Relaxed point defects in ScTiNiSi2 (Pmmn)

Each is one defect in a periodic cell, named by the atoms that it adds and removes. Nearby atoms may have rearranged, and its site needn't be the most stable one. Unless it was free, the lattice is the bulk crystal's, which may come from another functional.

One Sc vacancy (Ni12Sc11Si24Ti12), relaxed in r2SCAN:
59
Lattice="0 5.0877 -8.035 0 -5.0877 -8.035 -10.9367 0 0" pbc="T T T"
Si -6.384 0.063 -13.982
Si -2.729 0.063 -13.982
Ni -4.557 -1.272 -13.874
Si -10.025 0.035 -13.935
Ni -8.194 -1.272 -13.738
Ni -0.92 -1.272 -13.738
Ti -8.2 1.272 -12.406
Ti -4.557 1.275 -12.421
Ti -0.914 1.272 -12.406
Ti -10.025 -1.272 -11.662
Ti -6.376 -1.272 -11.681
Ti -2.738 -1.272 -11.681
Ni -10.025 1.31 -10.281
Ni -6.387 1.265 -10.252
Ni -2.727 1.265 -10.252
Si -8.221 -2.481 -10.115
Si -4.557 -2.474 -10.126
Si -0.893 -2.481 -10.115
Si -8.221 -0.063 -10.115
Si -4.557 -0.07 -10.126
Si -0.893 -0.063 -10.115
Si -8.195 2.626 -10.128
Si -4.557 2.608 -10.148
Si -0.919 2.626 -10.128
Sc -10.025 -1.272 -8.39
Sc -6.41 -1.272 -8.405
Sc -2.704 -1.272 -8.405
Sc -6.315 3.816 -8.429
Sc -2.798 3.816 -8.429
Sc -8.248 -3.885 -7.672
Sc -0.866 -3.885 -7.672
Sc -4.557 -3.812 -7.672
Sc -8.248 1.341 -7.672
Sc -4.557 1.268 -7.672
Sc -0.866 1.341 -7.672
Si -10.025 -2.638 -5.952
Si -6.394 -2.618 -5.961
Si -2.72 -2.618 -5.961
Si -10.025 0.094 -5.952
Si -6.394 0.074 -5.961
Si -2.72 0.074 -5.961
Ni -4.557 -1.272 -5.858
Si -10.025 2.509 -5.9
Si -6.384 2.481 -5.947
Si -2.729 2.481 -5.947
Ni -8.219 -1.272 -5.818
Ni -0.895 -1.272 -5.818
Ti -8.2 1.272 -4.371
Ti -4.557 1.269 -4.386
Ti -0.914 1.272 -4.371
Ti -6.362 -1.272 -3.682
Ti -2.752 -1.272 -3.682
Ti -10.025 -1.272 -3.645
Ni -10.025 1.234 -2.246
Ni -6.387 1.279 -2.217
Ni -2.727 1.279 -2.217
Si -8.195 -0.082 -2.093
Si -4.557 -0.064 -2.113
Si -0.919 -0.082 -2.093

One Ti vacancy (Ni12Sc12Si24Ti11), relaxed in r2SCAN:
59
Lattice="0 5.0877 -8.035 0 -5.0877 -8.035 -10.9367 0 0" pbc="T T T"
Si -10.025 0.08 -13.978
Si -6.377 0.066 -13.977
Si -2.737 0.066 -13.977
Ni -8.212 -1.272 -13.905
Ni -4.557 -1.272 -13.879
Ni -0.902 -1.272 -13.905
Ti -8.187 1.242 -12.41
Ti -0.927 1.242 -12.41
Ti -4.557 1.272 -12.4
Ti -10.025 -1.272 -11.701
Ti -6.415 -1.272 -11.697
Ti -2.699 -1.272 -11.697
Ni -10.025 1.287 -10.178
Ni -6.374 1.257 -10.193
Ni -2.74 1.257 -10.193
Si -8.188 2.606 -10.187
Si -0.926 2.606 -10.187
Si -8.214 -2.473 -10.117
Si -4.557 -2.465 -10.145
Si -0.9 -2.473 -10.117
Si -8.214 -0.071 -10.117
Si -4.557 -0.079 -10.145
Si -0.9 -0.071 -10.117
Si -4.557 2.61 -10.119
Sc -10.025 -1.272 -8.389
Sc -6.38 -1.272 -8.41
Sc -2.734 -1.272 -8.41
Sc -10.025 3.816 -8.449
Sc -6.392 3.816 -8.419
Sc -2.722 3.816 -8.419
Sc -8.201 -3.82 -7.667
Sc -4.557 -3.819 -7.666
Sc -0.913 -3.82 -7.667
Sc -8.201 1.277 -7.667
Sc -4.557 1.275 -7.666
Sc -0.913 1.277 -7.667
Si -10.025 -2.583 -5.863
Si -6.379 -2.616 -5.935
Si -2.735 -2.616 -5.935
Ni -8.196 -1.272 -5.924
Ni -4.557 -1.272 -5.856
Ni -0.918 -1.272 -5.924
Si -10.025 0.04 -5.863
Si -6.379 0.072 -5.935
Si -2.735 0.072 -5.935
Si -10.025 2.464 -5.943
Si -6.377 2.478 -5.942
Si -2.737 2.478 -5.942
Ti -8.187 1.302 -4.375
Ti -4.557 1.271 -4.365
Ti -0.927 1.302 -4.375
Ti -6.334 -1.272 -3.659
Ti -2.78 -1.272 -3.659
Si -8.188 -0.063 -2.152
Si -0.926 -0.063 -2.152
Ni -6.374 1.286 -2.158
Ni -2.74 1.286 -2.158
Si -4.557 -0.067 -2.084
Ni -10.025 1.257 -2.143

One Ni vacancy (Ni11Sc12Si24Ti12), relaxed in r2SCAN:
59
Lattice="0 5.0877 -8.035 0 -5.0877 -8.035 -10.9367 0 0" pbc="T T T"
Si -6.377 0.066 -13.989
Si -2.737 0.066 -13.989
Ni -8.203 -1.272 -13.882
Ni -4.557 -1.276 -13.851
Ni -0.911 -1.272 -13.882
Si -10.025 0.076 -13.933
Ti -8.154 1.272 -12.41
Ti -4.557 1.272 -12.424
Ti -0.96 1.272 -12.41
Ti -10.025 -1.329 -11.707
Ti -6.384 -1.256 -11.684
Ti -2.73 -1.256 -11.684
Ni -6.423 1.272 -10.233
Ni -2.691 1.272 -10.233
Si -8.193 -2.474 -10.13
Si -4.557 -2.458 -10.127
Si -0.921 -2.474 -10.13
Si -8.342 -0.03 -10.146
Si -4.557 -0.041 -10.123
Si -0.771 -0.03 -10.146
Si -8.342 2.574 -10.146
Si -4.557 2.585 -10.123
Si -0.771 2.574 -10.146
Sc -10.025 -1.319 -8.389
Sc -6.403 -1.252 -8.421
Sc -2.711 -1.252 -8.421
Sc -6.403 3.795 -8.421
Sc -2.711 3.795 -8.421
Sc -10.025 3.863 -8.389
Sc -8.197 -3.816 -7.66
Sc -4.557 -3.816 -7.678
Sc -0.916 -3.816 -7.66
Sc -8.177 1.272 -7.65
Sc -0.937 1.272 -7.65
Sc -4.557 1.272 -7.643
Si -6.377 -2.609 -5.954
Si -2.737 -2.609 -5.954
Si -10.025 0.073 -5.964
Si -10.025 2.471 -5.964
Si -10.025 -2.62 -5.898
Si -6.382 0.067 -5.926
Si -2.732 0.067 -5.926
Si -6.382 2.477 -5.926
Si -2.732 2.477 -5.926
Ni -8.203 -1.272 -5.847
Ni -4.557 -1.268 -5.816
Ni -0.911 -1.272 -5.847
Ti -8.22 1.272 -4.371
Ti -4.557 1.272 -4.364
Ti -0.894 1.272 -4.371
Ti -10.025 -1.215 -3.672
Ti -6.384 -1.288 -3.649
Ti -2.73 -1.288 -3.649
Ni -10.025 1.272 -2.171
Ni -6.37 1.272 -2.212
Ni -2.744 1.272 -2.212
Si -8.193 -0.07 -2.094
Si -4.557 -0.086 -2.092
Si -0.921 -0.07 -2.094

One Si vacancy (Ni12Sc12Si23Ti12, net moment 1.7 μB), relaxed in r2SCAN:
59
Lattice="0 5.0877 -8.035 0 -5.0877 -8.035 -10.9367 0 0" pbc="T T T"
Si -6.361 0.058 -13.985
Si -2.753 0.058 -13.985
Si -10.025 0.159 -13.956
Ni -8.214 -1.257 -13.881
Ni -4.557 -1.291 -13.852
Ni -0.899 -1.257 -13.881
Ti -8.142 1.25 -12.407
Ti -4.557 1.277 -12.411
Ti -0.972 1.25 -12.407
Ti -10.025 -1.268 -11.706
Ti -6.402 -1.275 -11.697
Ti -2.712 -1.275 -11.697
Ni -10.025 1.278 -10.293
Ni -6.384 1.263 -10.213
Ni -2.73 1.263 -10.213
Si -8.216 -2.478 -10.118
Si -4.557 -2.474 -10.136
Si -0.898 -2.478 -10.118
Si -8.217 -0.076 -10.12
Si -4.557 -0.074 -10.137
Si -0.896 -0.076 -10.12
Si -8.207 2.613 -10.139
Si -4.557 2.607 -10.131
Si -0.907 2.613 -10.139
Sc -10.025 -1.282 -8.37
Sc -6.388 -1.274 -8.41
Sc -2.726 -1.274 -8.41
Sc -10.025 3.846 -8.396
Sc -6.382 3.808 -8.411
Sc -2.731 3.808 -8.411
Sc -4.557 -3.815 -7.663
Sc -8.203 1.278 -7.666
Sc -4.557 1.263 -7.65
Sc -0.911 1.278 -7.666
Sc -8.171 -3.83 -7.647
Sc -0.943 -3.83 -7.647
Si -6.395 -2.603 -5.943
Si -2.719 -2.603 -5.943
Si -10.025 0.068 -5.944
Si -6.425 0.055 -5.929
Si -2.689 0.055 -5.929
Si -10.025 2.485 -5.948
Si -6.392 2.468 -5.937
Si -2.722 2.468 -5.937
Ni -8.261 -1.311 -5.841
Ni -4.557 -1.258 -5.849
Ni -0.853 -1.311 -5.841
Ti -8.213 1.278 -4.37
Ti -4.557 1.261 -4.38
Ti -0.901 1.278 -4.37
Ti -10.025 -1.294 -3.718
Ti -6.383 -1.278 -3.66
Ti -2.731 -1.278 -3.66
Ni -10.025 1.254 -2.151
Ni -6.382 1.274 -2.192
Ni -2.732 1.274 -2.192
Si -8.202 -0.076 -2.105
Si -4.557 -0.073 -2.092
Si -0.912 -0.076 -2.105
